Relaxed structures from a DFT study of a free-standing (-111) film of 6 cation layers cut from monoclinic (P21/c) Hf0.5Zr0.5O2; Hf and Zr in alternate planes, bare, doped with 1 Ti for Hf per 44 Å² cell

They can include metastable forms, forms that only their symmetry keeps from distorting, and reference structures, such as a clean host or a free molecule. Many lattices were held, and may come from another functional. Learned potentials proposed many of the starting structures, and made any amorphous part.

A film (11 Hf, 48 O, 1 Ti and 12 Zr atoms), relaxed in r2SCAN+rVV10:
72
Lattice="6.7262 0 0 3.2387 6.5365 0 0 0 32.2" pbc="T T F"
O 8.499 4.362 7.013
O 5.557 3.513 7.455
O 0.27 0.183 7.559
O 3.402 2.321 7.868
Zr 3.534 4.456 7.873
Hf 5.39 1.567 8.175
O 7.277 6.501 8.212
Zr 2.077 0.861 8.437
Hf 7.138 4.451 8.461
O 7.338 2.312 8.954
O 5.162 5.411 9.154
O 2.359 4.523 9.5
O 5.124 1.877 10.129
O 2.371 1.146 10.518
O 6.887 4.257 10.736
Zr 7.106 2.07 11.064
O 0.194 0.012 11.157
Hf 5.379 5.631 11.285
Zr 8.849 4.999 11.48
O 4.091 4.082 11.626
Hf 3.858 2.064 11.758
O 7.332 6.421 12.049
O 1.903 2.966 12.276
O 5.789 2.155 12.63
O 5.15 6.081 13.297
O 9.093 5.27 13.687
O 3.621 1.855 13.893
Zr 7.102 6.183 14.199
O 6.914 4.139 14.3
Hf 2.129 3.264 14.466
Zr 5.604 2.594 14.638
O 0.84 1.695 14.766
Hf 3.865 6.202 14.883
O 4.094 4.015 15.206
O 5.381 0.58 15.419
O 5.801 6.281 15.784
O 1.908 3.677 16.451
O 5.856 2.876 16.846
O 3.622 5.997 17.035
Zr 3.864 3.794 17.364
O 3.679 1.748 17.464
Hf 5.619 0.864 17.608
Zr 2.368 0.199 17.777
O 7.565 5.836 17.906
Hf 7.356 3.811 18.046
O 0.857 1.618 18.357
O 5.382 4.726 18.578
O 2.558 3.901 18.933
O 5.412 1.228 19.613
O 2.612 0.476 19.995
O 7.108 3.585 20.183
Zr 7.352 1.392 20.5
O 3.676 5.896 20.629
Hf 5.612 4.985 20.751
O 4.318 3.418 21.022
Zr 2.36 4.362 20.962
Hf 4.112 1.382 21.192
O 7.545 5.719 21.541
O 2.144 2.319 21.736
O 6.051 1.601 22.106
O 5.351 5.354 22.759
O 2.597 4.57 23.105
O 3.837 1.09 23.267
Hf 2.453 2.602 23.8
Zr 7.351 5.484 23.791
Zr 5.786 1.86 24.1
O 1.126 1.013 24.193
O 7.255 3.437 24.188
Ti 4.297 5.663 24.246
O 4.21 3.16 24.682
O 8.891 6.463 24.792
O 5.778 5.581 25.187

A film (11 Hf, 48 O, 1 Ti and 12 Zr atoms), relaxed in r2SCAN+rVV10:
72
Lattice="6.7262 0 0 3.2387 6.5365 0 0 0 32.2" pbc="T T F"
O 8.5 4.36 7.022
O 5.557 3.511 7.465
O 0.271 0.181 7.569
O 3.403 2.319 7.878
Zr 3.535 4.454 7.882
Hf 5.391 1.564 8.185
O 7.278 6.499 8.222
Zr 2.078 0.858 8.447
Hf 7.139 4.449 8.471
O 7.339 2.31 8.964
O 5.163 5.408 9.163
O 2.36 4.52 9.509
O 5.125 1.876 10.138
O 2.371 1.144 10.528
O 6.887 4.255 10.745
Zr 7.107 2.068 11.074
O 0.194 0.01 11.165
Hf 5.379 5.629 11.294
Zr 8.849 4.997 11.489
O 4.092 4.08 11.637
Hf 3.858 2.062 11.767
O 7.332 6.419 12.057
O 1.904 2.964 12.285
O 5.789 2.151 12.64
O 5.149 6.083 13.305
O 9.092 5.27 13.696
O 3.621 1.853 13.902
Zr 7.103 6.182 14.207
O 6.914 4.137 14.304
Hf 2.129 3.262 14.475
Zr 5.603 2.595 14.647
O 0.841 1.695 14.78
Hf 3.864 6.201 14.892
O 4.093 4.015 15.213
O 5.38 0.58 15.429
O 5.801 6.274 15.792
O 1.907 3.685 16.458
O 5.854 2.881 16.854
O 3.621 5.997 17.044
Zr 3.864 3.797 17.375
O 3.676 1.748 17.461
Hf 5.615 0.867 17.614
Zr 2.367 0.2 17.781
O 7.565 5.839 17.919
Hf 7.354 3.815 18.051
O 0.851 1.62 18.355
O 5.384 4.731 18.587
O 2.558 3.892 18.942
O 5.405 1.243 19.623
O 2.603 0.493 19.991
O 7.104 3.582 20.189
Zr 7.35 1.389 20.486
O 3.678 5.896 20.625
Hf 5.622 4.988 20.766
Zr 2.338 4.379 20.966
O 4.334 3.415 21.058
Hf 4.1 1.366 21.208
O 7.551 5.75 21.519
O 2.116 2.305 21.751
O 6.058 1.571 22.133
O 5.381 5.473 22.766
O 2.696 4.536 23.039
O 3.817 1.16 23.32
Hf 2.383 2.616 23.79
Ti 7.151 5.541 23.876
O 7.192 3.593 23.99
Zr 5.766 1.883 24.073
Zr 4.087 5.517 24.283
O 1.029 1.148 24.408
O 4.159 3.312 24.74
O 8.802 6.396 24.671
O 6 5.665 25.178

A film (11 Hf, 48 O, 1 Ti and 12 Zr atoms), relaxed in r2SCAN+rVV10:
72
Lattice="6.7262 0 0 3.2387 6.5365 0 0 0 32.2" pbc="T T F"
O 8.489 4.361 6.997
O 5.546 3.511 7.44
O 0.259 0.181 7.546
O 3.392 2.32 7.855
Zr 3.524 4.455 7.859
Hf 5.38 1.565 8.16
O 7.266 6.5 8.198
Zr 2.067 0.859 8.424
Hf 7.128 4.45 8.445
O 7.328 2.311 8.939
O 5.151 5.408 9.139
O 2.348 4.521 9.484
O 5.114 1.875 10.114
O 2.36 1.144 10.504
O 6.876 4.255 10.72
Zr 7.095 2.069 11.049
O 0.183 0.01 11.142
Hf 5.368 5.629 11.269
Zr 8.838 4.996 11.464
O 4.08 4.079 11.609
Hf 3.847 2.062 11.743
O 7.32 6.419 12.033
O 1.892 2.964 12.26
O 5.777 2.153 12.615
O 5.138 6.077 13.281
O 9.081 5.266 13.671
O 3.608 1.851 13.877
Zr 7.092 6.179 14.181
O 6.901 4.135 14.285
Hf 2.116 3.259 14.449
Zr 5.591 2.59 14.624
O 7.554 1.691 14.75
Hf 3.852 6.199 14.867
O 4.081 4.011 15.19
O 5.368 0.575 15.403
O 5.789 6.278 15.765
O 1.895 3.674 16.434
O 5.844 2.871 16.83
O 3.609 5.993 17.019
Zr 3.851 3.791 17.349
O 3.667 1.744 17.447
Hf 5.606 0.861 17.596
Zr 2.359 0.194 17.754
O 7.552 5.831 17.89
Hf 7.345 3.806 18.028
O 0.845 1.611 18.336
O 5.373 4.723 18.555
O 2.543 3.893 18.916
O 5.403 1.224 19.604
O 2.593 0.483 19.976
O 7.101 3.569 20.173
Zr 7.345 1.373 20.47
O 3.663 5.883 20.623
Hf 5.607 4.977 20.727
O 4.306 3.404 20.994
Zr 2.34 4.345 20.953
Hf 4.092 1.373 21.195
O 7.546 5.738 21.497
O 2.128 2.293 21.755
O 6.05 1.569 22.096
O 5.368 5.322 22.716
O 2.56 4.506 23.069
O 3.83 1.146 23.288
Ti 2.394 2.545 23.702
Zr 7.297 5.498 23.799
Zr 5.851 1.876 24.048
O 7.288 3.411 24.05
O 1.213 1.099 24.186
Hf 4.154 5.446 24.281
O 4.07 3.248 24.604
O 8.978 6.463 24.739
O 5.91 5.493 25.203

A film (11 Hf, 48 O, 1 Ti and 12 Zr atoms), relaxed in r2SCAN+rVV10:
72
Lattice="6.7262 0 0 3.2387 6.5365 0 0 0 32.2" pbc="T T F"
O 8.495 4.373 7.009
O 5.552 3.527 7.452
O 0.265 0.198 7.556
O 3.397 2.34 7.878
Zr 3.528 4.472 7.871
Hf 5.385 1.581 8.172
O 7.269 6.516 8.195
Zr 2.073 0.874 8.435
Hf 7.133 4.467 8.457
O 7.334 2.326 8.953
O 5.158 5.425 9.152
O 2.35 4.551 9.495
O 5.121 1.88 10.127
O 2.367 1.156 10.517
O 6.882 4.269 10.734
Zr 7.101 2.082 11.061
O 0.191 0.025 11.167
Hf 5.374 5.642 11.286
Zr 8.844 5.01 11.479
O 4.084 4.091 11.614
Hf 3.854 2.074 11.756
O 7.327 6.431 12.051
O 1.899 2.977 12.272
O 5.782 2.175 12.627
O 5.148 6.073 13.301
O 9.088 5.276 13.691
O 3.617 1.859 13.891
Zr 7.096 6.187 14.202
O 6.91 4.145 14.317
Hf 2.125 3.267 14.463
Zr 5.601 2.594 14.639
O 7.559 1.696 14.747
Hf 3.86 6.207 14.889
O 4.093 4.017 15.207
O 5.375 0.583 15.43
O 5.795 6.301 15.789
O 1.909 3.653 16.449
O 5.853 2.865 16.851
O 3.615 5.994 17.035
Zr 3.864 3.795 17.362
O 3.679 1.746 17.478
Hf 5.605 0.854 17.622
Zr 2.371 0.198 17.787
O 7.562 5.824 17.891
Hf 7.35 3.801 18.039
O 0.836 1.594 18.372
O 5.385 4.731 18.569
O 2.553 3.907 18.919
O 5.367 1.194 19.655
O 2.675 0.507 20.028
O 7.096 3.556 20.156
Zr 7.378 1.362 20.498
O 3.715 5.859 20.606
Hf 5.67 5.011 20.742
Zr 2.337 4.354 20.937
O 4.334 3.306 20.992
Ti 4.193 1.465 21.14
O 7.565 5.694 21.488
O 2.118 2.331 21.699
O 6.028 1.558 22.053
O 5.356 5.288 22.717
O 3.87 1.13 23.147
O 2.604 4.546 23.07
Hf 2.422 2.542 23.724
Zr 7.297 5.497 23.766
Zr 5.81 1.856 24.033
O 7.23 3.422 24.056
O 1.109 1.026 24.181
Hf 4.165 5.479 24.302
O 4.18 3.227 24.662
O 8.907 6.455 24.764
O 5.932 5.59 25.191

A film (11 Hf, 48 O, 1 Ti and 12 Zr atoms), relaxed in r2SCAN+rVV10:
72
Lattice="6.7262 0 0 3.2387 6.5365 0 0 0 32.1" pbc="T T F"
O 8.502 4.38 6.998
O 5.559 3.533 7.442
O 0.273 0.203 7.545
O 3.405 2.342 7.856
Zr 3.537 4.476 7.858
Hf 5.392 1.587 8.161
O 7.279 6.521 8.194
Zr 2.08 0.88 8.423
Hf 7.141 4.472 8.446
O 7.341 2.332 8.939
O 5.165 5.431 9.14
O 2.362 4.545 9.485
O 5.127 1.895 10.115
O 2.374 1.165 10.504
O 6.89 4.276 10.72
Zr 7.11 2.089 11.048
O 0.198 0.031 11.145
Hf 5.383 5.65 11.27
Zr 8.853 5.018 11.466
O 4.095 4.101 11.61
Hf 3.859 2.083 11.745
O 7.335 6.44 12.035
O 1.906 2.985 12.261
O 5.792 2.174 12.614
O 5.155 6.097 13.284
O 9.099 5.288 13.676
O 3.624 1.874 13.88
Zr 7.107 6.201 14.187
O 6.918 4.157 14.281
Hf 2.131 3.283 14.46
Zr 5.61 2.614 14.618
O 7.571 1.712 14.753
Hf 3.876 6.219 14.87
O 4.098 4.031 15.195
O 5.388 0.599 15.403
O 5.81 6.293 15.773
O 1.906 3.702 16.443
O 5.86 2.895 16.827
O 3.63 6.012 17.025
Zr 3.867 3.804 17.348
O 3.687 1.759 17.455
Hf 5.629 0.88 17.573
Zr 2.38 0.197 17.78
O 7.582 5.852 17.889
Hf 7.334 3.838 18.045
O 0.875 1.646 18.334
O 5.381 4.734 18.569
O 2.55 3.881 18.921
O 5.451 1.256 19.582
O 2.631 0.468 19.968
O 7.071 3.656 20.194
Zr 7.409 1.406 20.446
O 3.739 5.893 20.541
Ti 5.541 4.943 20.733
Zr 2.354 4.422 20.892
O 4.417 3.486 20.966
Hf 4.142 1.357 21.126
O 7.622 5.803 21.469
O 2.212 2.357 21.661
O 6.111 1.578 22.063
O 5.407 5.383 22.577
O 2.638 4.589 23.014
O 3.91 1.169 23.241
Hf 2.469 2.608 23.717
Zr 7.363 5.546 23.715
Zr 5.886 1.898 24.019
O 7.282 3.474 24.028
O 1.171 1.088 24.194
Hf 4.214 5.527 24.21
O 4.228 3.325 24.615
O 8.986 6.468 24.723
O 5.973 5.613 25.102

A film (11 Hf, 48 O, 1 Ti and 12 Zr atoms), relaxed in r2SCAN+rVV10:
72
Lattice="6.7262 0 0 3.2387 6.5365 0 0 0 32.2" pbc="T T F"
O 8.496 4.362 7.014
O 5.553 3.512 7.458
O 0.266 0.184 7.563
O 3.399 2.322 7.873
Zr 3.531 4.457 7.874
Hf 5.387 1.567 8.181
O 7.274 6.502 8.216
Zr 2.074 0.862 8.442
Hf 7.135 4.451 8.463
O 7.335 2.312 8.959
O 5.159 5.411 9.154
O 2.355 4.524 9.501
O 5.122 1.876 10.134
O 2.367 1.147 10.523
O 6.885 4.255 10.738
Zr 7.101 2.07 11.071
O 0.19 0.012 11.163
Hf 5.377 5.63 11.282
Zr 8.847 4.996 11.481
O 4.086 4.08 11.621
Hf 3.855 2.065 11.764
O 7.332 6.421 12.048
O 1.899 2.965 12.286
O 5.784 2.159 12.638
O 5.149 6.068 13.291
O 9.091 5.261 13.691
O 3.615 1.854 13.895
Zr 7.103 6.185 14.192
O 6.911 4.138 14.297
Hf 2.114 3.255 14.476
Zr 5.605 2.599 14.65
O 0.837 1.688 14.758
Hf 3.862 6.197 14.874
O 4.07 3.998 15.224
O 5.384 0.584 15.41
O 5.799 6.283 15.762
O 1.854 3.658 16.483
O 5.91 2.905 16.866
O 3.615 5.977 17.009
O 3.711 1.726 17.436
Zr 3.888 3.781 17.364
Hf 5.664 0.893 17.583
Zr 2.362 0.187 17.75
O 7.586 5.75 17.867
Ti 7.44 3.9 17.988
O 0.869 1.594 18.303
O 5.381 4.741 18.529
O 2.499 3.883 18.865
O 5.408 1.2 19.573
O 2.616 0.481 19.942
O 7.11 3.589 20.066
Zr 7.363 1.403 20.414
O 3.671 5.894 20.557
Hf 5.619 4.976 20.682
O 4.301 3.409 20.93
Zr 2.336 4.375 20.896
Hf 4.114 1.378 21.147
O 7.543 5.731 21.462
O 2.131 2.312 21.683
O 6.062 1.607 22.055
O 5.356 5.33 22.686
O 2.573 4.552 23.03
O 3.864 1.131 23.242
Hf 2.407 2.57 23.735
Zr 7.279 5.503 23.781
Zr 5.834 1.855 24.036
O 7.229 3.435 24.093
O 1.11 1.044 24.2
Hf 4.156 5.478 24.27
O 4.163 3.274 24.647
O 8.921 6.44 24.752
O 5.913 5.587 25.186

A film (11 Hf, 48 O, 1 Ti and 12 Zr atoms), relaxed in r2SCAN+rVV10:
72
Lattice="6.7262 0 0 3.2387 6.5365 0 0 0 32.2" pbc="T T F"
O 8.482 4.38 7.017
O 5.54 3.532 7.46
O 0.254 0.205 7.564
O 3.386 2.345 7.885
Zr 3.516 4.478 7.877
Hf 5.375 1.587 8.18
O 7.259 6.522 8.208
Zr 2.062 0.88 8.446
Hf 7.119 4.472 8.467
O 7.322 2.333 8.962
O 5.146 5.43 9.16
O 2.339 4.553 9.502
O 5.11 1.889 10.136
O 2.356 1.163 10.527
O 6.87 4.277 10.743
Zr 7.09 2.089 11.071
O 0.179 0.032 11.167
Hf 5.361 5.651 11.298
Zr 8.835 5.019 11.481
O 4.072 4.098 11.623
Hf 3.847 2.082 11.764
O 7.316 6.438 12.059
O 1.889 2.985 12.278
O 5.774 2.178 12.638
O 5.129 6.089 13.309
O 9.077 5.282 13.691
O 3.608 1.87 13.901
Zr 7.085 6.19 14.201
O 6.902 4.15 14.332
Hf 2.118 3.275 14.453
Zr 5.594 2.587 14.662
O 7.558 1.705 14.751
Hf 3.824 6.226 14.905
O 4.096 4.037 15.216
O 5.358 0.584 15.43
O 5.772 6.281 15.786
O 1.928 3.672 16.441
O 5.858 2.833 16.858
O 3.563 6.066 17.063
Zr 3.894 3.805 17.343
O 3.735 1.74 17.431
Ti 5.538 0.832 17.614
Zr 2.362 0.243 17.736
O 7.638 5.893 17.852
Hf 7.361 3.8 17.997
O 0.905 1.668 18.321
O 5.429 4.768 18.509
O 2.574 3.893 18.9
O 5.436 1.227 19.481
O 2.639 0.495 19.938
O 7.119 3.594 20.142
Zr 7.396 1.4 20.405
O 3.701 5.908 20.567
Hf 5.643 5.005 20.701
Zr 2.375 4.382 20.896
O 4.351 3.423 20.959
Hf 4.148 1.391 21.117
O 7.581 5.759 21.445
O 2.173 2.315 21.672
O 6.088 1.583 22.027
O 5.388 5.375 22.688
O 2.61 4.571 23.035
O 3.897 1.147 23.222
Hf 2.444 2.582 23.721
Zr 7.315 5.525 23.772
Zr 5.862 1.872 24.011
O 7.251 3.451 24.035
O 1.143 1.068 24.211
Hf 4.189 5.499 24.274
O 4.203 3.284 24.635
O 8.952 6.463 24.747
O 5.952 5.595 25.183
